Relaxed structures: MgSe0.25Te0.75/MgS0.1875Se0.8125 on GaSb(001)

Each layer is strained to the substrate's lattice, and an alloy is one quasirandom cell.

A superlattice of the two layers (Mg48S5Se25Te18), relaxed in r2SCAN:
96
Lattice="8.6394 0 0 0 8.6394 0 0 0 36.3342" pbc="T T T"
Mg 0.031 4.246 0.638
Mg 4.291 4.297 0.73
Mg 0.105 0.072 0.782
Mg 4.209 0.027 0.874
Se 2.122 0.043 2.405
Te 6.51 0.027 2.404
Te 2.126 4.294 2.417
Te 6.513 4.278 2.362
Mg 2.136 6.604 3.935
Mg 2.049 2.055 4.046
Mg 6.496 6.461 4.039
Mg 6.602 2.162 4.144
Se 0.031 2.145 5.679
Te 4.3 2.152 5.664
Te 0.027 6.486 5.727
Te 4.288 6.485 5.689
Mg 0 0.131 7.295
Mg 0.014 4.18 7.281
Mg 4.323 0.015 7.392
Mg 4.314 4.301 7.388
Te 2.135 0.076 9.051
Te 6.508 0.068 9.054
Te 6.511 4.242 9.061
Te 2.134 4.252 9.059
Mg 2.15 6.486 10.644
Mg 6.494 6.487 10.66
Mg 6.474 2.138 10.897
Mg 2.156 2.162 10.875
Se 0.012 2.132 12.34
Se 4.302 2.133 12.34
Te 0.012 6.507 12.364
Te 4.311 6.508 12.359
Mg 4.321 4.191 13.882
Mg 8.637 4.198 13.868
Mg 0.107 0.123 13.969
Mg 4.208 0.135 13.983
Se 2.147 0.077 15.556
Te 6.487 0.058 15.559
Te 6.488 4.246 15.592
Te 2.151 4.266 15.574
Mg 2.17 6.608 17.052
Mg 2.046 2.055 17.237
Mg 6.467 6.487 17.191
Mg 6.609 2.131 17.374
Te 0.042 6.507 18.815
Se 0.05 2.124 18.877
Te 4.286 2.128 18.859
Te 4.275 6.512 18.86
Mg 0.019 4.223 20.384
Mg 0.074 0.088 20.467
Mg 4.306 4.307 20.525
Mg 4.247 0.016 20.61
S 2.115 0.029 21.893
Se 6.525 0.029 21.866
Se 2.116 4.287 21.89
Se 6.527 4.286 21.874
Mg 2.125 6.539 23.179
Mg 6.514 6.491 23.242
Mg 2.086 2.095 23.269
Mg 6.555 2.142 23.335
Se 4.299 2.133 24.613
Se 4.298 6.503 24.582
S 0.025 2.133 24.65
Se 0.023 6.501 24.653
Mg 0.015 4.254 25.946
Mg 0.065 0.061 26.02
Mg 4.308 4.322 25.971
Mg 4.254 8.634 26.046
S 2.154 0.009 27.37
Se 6.485 0.007 27.359
Se 2.155 4.31 27.376
Se 6.487 4.307 27.364
Mg 2.166 2.098 28.718
Mg 2.153 6.542 28.7
Mg 6.476 2.146 28.787
Mg 6.483 6.488 28.768
Se 0.023 2.138 30.159
Se 4.298 2.138 30.167
Se 0.021 6.496 30.152
Se 4.297 6.499 30.159
Mg 0.006 4.321 31.541
Mg 4.255 0.003 31.615
Mg 4.312 4.315 31.556
Mg 0.061 8.632 31.596
S 2.149 0.005 32.936
Se 6.488 0.005 32.938
Se 2.151 4.311 32.962
Se 6.488 4.31 32.977
Mg 2.095 2.086 34.289
Mg 2.162 6.548 34.269
Mg 6.544 2.129 34.387
Mg 6.477 6.504 34.364
S 0.036 2.116 35.681
Se 4.284 2.115 35.687
Se 0.035 6.521 35.714
Se 4.284 6.523 35.74
